Relaxed structures from a DFT study of the reaction SiHCl* → Si* + HCl(g) (elimination from an adsorbed fragment; the group's Cl leaves with one of its own H atoms) bridging the two atoms of one dimer (Si and Si) on otherwise H-covered Si(001)-2×1

They can include metastable forms and reference structures, such as a clean host or a free molecule. Learned potentials proposed many of the starting structures, and made any amorphous part.

A slab (ClH47Si113), relaxed in r2SCAN+rVV10 with the first 64 atoms held:
161
Lattice="15.3748 0 0 0 15.3748 0 0 0 25" pbc="T T F"
H 1.922 0.789 6
H 5.766 0.789 6
H 9.609 0.789 6
H 13.453 0.789 6
H 1.922 3.055 6
H 5.766 3.055 6
H 9.609 3.055 6
H 13.453 3.055 6
H 1.922 4.633 6
H 5.766 4.633 6
H 9.609 4.633 6
H 13.453 4.633 6
H 1.922 6.899 6
H 5.766 6.899 6
H 9.609 6.899 6
H 13.453 6.899 6
H 1.922 8.476 6
H 5.766 8.476 6
H 9.609 8.476 6
H 13.453 8.476 6
H 1.922 10.742 6
H 5.766 10.742 6
H 9.609 10.742 6
H 13.453 10.742 6
H 1.922 12.32 6
H 5.766 12.32 6
H 9.609 12.32 6
H 13.453 12.32 6
H 1.922 14.586 6
H 5.766 14.586 6
H 9.609 14.586 6
H 13.453 14.586 6
Si 1.922 1.922 6.968
Si 5.766 1.922 6.968
Si 9.609 1.922 6.968
Si 13.453 1.922 6.968
Si 1.922 5.766 6.968
Si 5.766 5.766 6.968
Si 9.609 5.766 6.968
Si 13.453 5.766 6.968
Si 1.922 9.609 6.968
Si 5.766 9.609 6.968
Si 9.609 9.609 6.968
Si 13.453 9.609 6.968
Si 1.922 13.453 6.968
Si 5.766 13.453 6.968
Si 9.609 13.453 6.968
Si 13.453 13.453 6.968
Si 0 1.922 8.327
Si 3.844 1.922 8.327
Si 7.687 1.922 8.327
Si 11.531 1.922 8.327
Si 0 5.766 8.327
Si 3.844 5.766 8.327
Si 7.687 5.766 8.327
Si 11.531 5.766 8.327
Si 0 9.609 8.327
Si 3.844 9.609 8.327
Si 7.687 9.609 8.327
Si 11.531 9.609 8.327
Si 0 13.453 8.327
Si 3.844 13.453 8.327
Si 7.687 13.453 8.327
Si 11.531 13.453 8.327
Si 3.876 0 9.684
Si 7.654 0 9.684
Si 11.564 0 9.684
Si 15.342 0 9.684
Si 3.874 3.842 9.682
Si 7.652 3.842 9.68
Si 11.566 3.842 9.68
Si 15.344 3.843 9.682
Si 3.879 7.688 9.687
Si 7.66 7.688 9.691
Si 11.558 7.688 9.691
Si 15.339 7.688 9.687
Si 3.876 11.531 9.683
Si 7.651 11.533 9.68
Si 11.567 11.532 9.68
Si 15.343 11.531 9.683
Si 9.609 3.84 10.947
Si 9.609 11.539 10.944
Si 1.922 -0.001 10.958
Si 9.609 0.001 10.957
Si 1.922 3.843 10.958
Si 1.922 7.687 10.959
Si 9.609 7.691 10.981
Si 1.922 11.53 10.959
Si 5.765 -0.001 11.125
Si 13.453 -0.001 11.125
Si 5.763 3.839 11.12
Si 13.456 3.839 11.12
Si 5.77 7.688 11.132
Si 13.448 7.688 11.132
Si 5.765 11.532 11.124
Si 13.453 11.532 11.124
Si 1.922 1.921 12.274
Si 9.609 1.924 12.27
Si 1.922 5.765 12.274
Si 9.609 5.75 12.278
Si 1.922 9.609 12.275
Si 9.609 9.632 12.278
Si 1.922 13.452 12.274
Si 9.609 13.453 12.268
Si 5.764 1.921 12.526
Si 13.454 1.921 12.526
Si 5.758 5.756 12.524
Si 13.46 5.756 12.524
Si 5.764 9.615 12.532
Si 13.454 9.615 12.532
Si 5.765 13.453 12.527
Si 13.453 13.453 12.527
Si 0.11 1.921 13.768
Si 3.734 1.921 13.768
Si 7.797 1.918 13.764
Si 11.421 1.918 13.764
Si 7.789 5.724 13.761
Si 11.429 5.724 13.761
Si 0.111 5.764 13.77
Si 3.732 5.764 13.77
Si 0.111 9.61 13.771
Si 3.733 9.61 13.771
Si 7.799 9.653 13.772
Si 11.42 9.653 13.772
Si 0.109 13.452 13.768
Si 3.734 13.452 13.768
Si 7.799 13.455 13.762
Si 11.42 13.455 13.762
Si 8.38 7.683 14.895
Si 10.839 7.683 14.895
Si 0.718 -0.001 14.987
Si 3.126 -0.001 14.987
Si 8.406 -0.001 14.982
Si 10.813 -0.001 14.982
Si 0.718 3.841 14.989
Si 3.126 3.842 14.989
Si 8.405 3.824 15.004
Si 10.813 3.824 15.004
Si 0.717 7.687 14.989
Si 3.127 7.687 14.989
Si 0.718 11.532 14.99
Si 3.126 11.532 14.99
Si 8.405 11.557 15.016
Si 10.814 11.557 15.016
H 0.182 0 16.381
H 3.662 0 16.381
H 11.351 -0.001 16.375
H 0.182 3.842 16.382
H 3.663 3.842 16.382
H 7.863 3.822 16.395
H 11.356 3.823 16.395
H 0.182 7.685 16.382
H 3.662 7.686 16.383
H 0.181 11.533 16.383
H 3.662 11.534 16.383
H 7.848 11.572 16.399
H 11.37 11.572 16.399
H 7.868 15.373 16.375
Si 9.609 7.602 16.851
H 9.61 6.329 17.614
Cl 9.608 9.193 18.157

A slab (H46Si113), relaxed in r2SCAN+rVV10 with the first 64 atoms held:
159
Lattice="15.3748 0 0 0 15.3748 0 0 0 25" pbc="T T F"
H 1.922 0.789 6
H 5.766 0.789 6
H 9.609 0.789 6
H 13.453 0.789 6
H 1.922 3.055 6
H 5.766 3.055 6
H 9.609 3.055 6
H 13.453 3.055 6
H 1.922 4.633 6
H 5.766 4.633 6
H 9.609 4.633 6
H 13.453 4.633 6
H 1.922 6.899 6
H 5.766 6.899 6
H 9.609 6.899 6
H 13.453 6.899 6
H 1.922 8.476 6
H 5.766 8.476 6
H 9.609 8.476 6
H 13.453 8.476 6
H 1.922 10.742 6
H 5.766 10.742 6
H 9.609 10.742 6
H 13.453 10.742 6
H 1.922 12.32 6
H 5.766 12.32 6
H 9.609 12.32 6
H 13.453 12.32 6
H 1.922 14.586 6
H 5.766 14.586 6
H 9.609 14.586 6
H 13.453 14.586 6
Si 1.922 1.922 6.968
Si 5.766 1.922 6.968
Si 9.609 1.922 6.968
Si 13.453 1.922 6.968
Si 1.922 5.766 6.968
Si 5.766 5.766 6.968
Si 9.609 5.766 6.968
Si 13.453 5.766 6.968
Si 1.922 9.609 6.968
Si 5.766 9.609 6.968
Si 9.609 9.609 6.968
Si 13.453 9.609 6.968
Si 1.922 13.453 6.968
Si 5.766 13.453 6.968
Si 9.609 13.453 6.968
Si 13.453 13.453 6.968
Si 0 1.922 8.327
Si 3.844 1.922 8.327
Si 7.687 1.922 8.327
Si 11.531 1.922 8.327
Si 0 5.766 8.327
Si 3.844 5.766 8.327
Si 7.687 5.766 8.327
Si 11.531 5.766 8.327
Si 0 9.609 8.327
Si 3.844 9.609 8.327
Si 7.687 9.609 8.327
Si 11.531 9.609 8.327
Si 0 13.453 8.327
Si 3.844 13.453 8.327
Si 7.687 13.453 8.327
Si 11.531 13.453 8.327
Si 3.876 -0.001 9.684
Si 7.655 0 9.684
Si 11.563 0 9.684
Si 15.342 -0.001 9.684
Si 3.873 3.841 9.679
Si 7.659 3.847 9.689
Si 11.559 3.847 9.689
Si 15.345 3.841 9.678
Si 3.877 7.688 9.685
Si 7.658 7.686 9.688
Si 11.561 7.686 9.688
Si 15.341 7.688 9.685
Si 3.877 11.53 9.686
Si 7.649 11.533 9.677
Si 11.569 11.533 9.678
Si 15.341 11.53 9.686
Si 9.609 11.548 10.934
Si 9.609 0.009 10.959
Si 1.922 3.84 10.956
Si 9.609 3.864 10.979
Si 1.922 7.686 10.959
Si 9.609 7.685 10.971
Si 1.922 11.528 10.96
Si 1.922 15.373 10.957
Si 5.76 3.833 11.113
Si 13.458 3.833 11.113
Si 5.767 7.683 11.128
Si 13.451 7.683 11.128
Si 5.768 11.527 11.13
Si 13.451 11.527 11.13
Si 5.765 15.372 11.125
Si 13.453 15.372 11.125
Si 9.609 9.63 12.249
Si 1.922 1.919 12.273
Si 9.609 1.93 12.275
Si 1.922 5.762 12.271
Si 9.609 5.788 12.326
Si 1.922 9.607 12.276
Si 1.922 13.451 12.274
Si 9.609 13.457 12.269
Si 5.767 1.919 12.525
Si 13.451 1.919 12.525
Si 5.75 5.748 12.511
Si 13.469 5.748 12.511
Si 5.77 9.603 12.536
Si 13.449 9.603 12.536
Si 5.765 13.452 12.528
Si 13.453 13.452 12.528
Si 0.108 1.919 13.765
Si 3.736 1.919 13.765
Si 7.796 1.938 13.767
Si 11.422 1.938 13.767
Si 0.112 5.759 13.764
Si 3.731 5.759 13.764
Si 7.752 5.761 13.783
Si 11.467 5.761 13.783
Si 0.109 9.606 13.773
Si 3.735 9.606 13.773
Si 7.823 9.638 13.76
Si 11.396 9.639 13.76
Si 0.11 13.451 13.768
Si 3.734 13.451 13.768
Si 7.798 13.462 13.765
Si 11.421 13.462 13.765
Si 0.718 -0.001 14.986
Si 3.126 -0.001 14.986
Si 8.405 0.013 14.982
Si 10.814 0.013 14.982
Si 0.718 3.839 14.986
Si 3.126 3.839 14.986
Si 8.407 3.853 15.013
Si 10.812 3.853 15.013
Si 0.717 7.68 14.987
Si 3.127 7.68 14.987
Si 8.301 7.693 14.999
Si 10.918 7.693 14.999
Si 0.718 11.529 14.989
Si 3.126 11.529 14.989
Si 8.407 11.55 15.001
Si 10.812 11.55 15.001
H 0.183 -0.001 16.38
H 3.661 0 16.38
H 7.871 0.004 16.376
H 11.347 0.005 16.376
H 0.181 3.841 16.379
H 3.663 3.842 16.379
H 7.859 3.796 16.399
H 11.36 3.796 16.399
H 0.183 7.677 16.381
H 3.661 7.678 16.381
H 0.183 11.531 16.383
H 3.661 11.531 16.383
H 7.859 11.536 16.389
H 11.36 11.536 16.389
Si 9.609 6.718 16.603
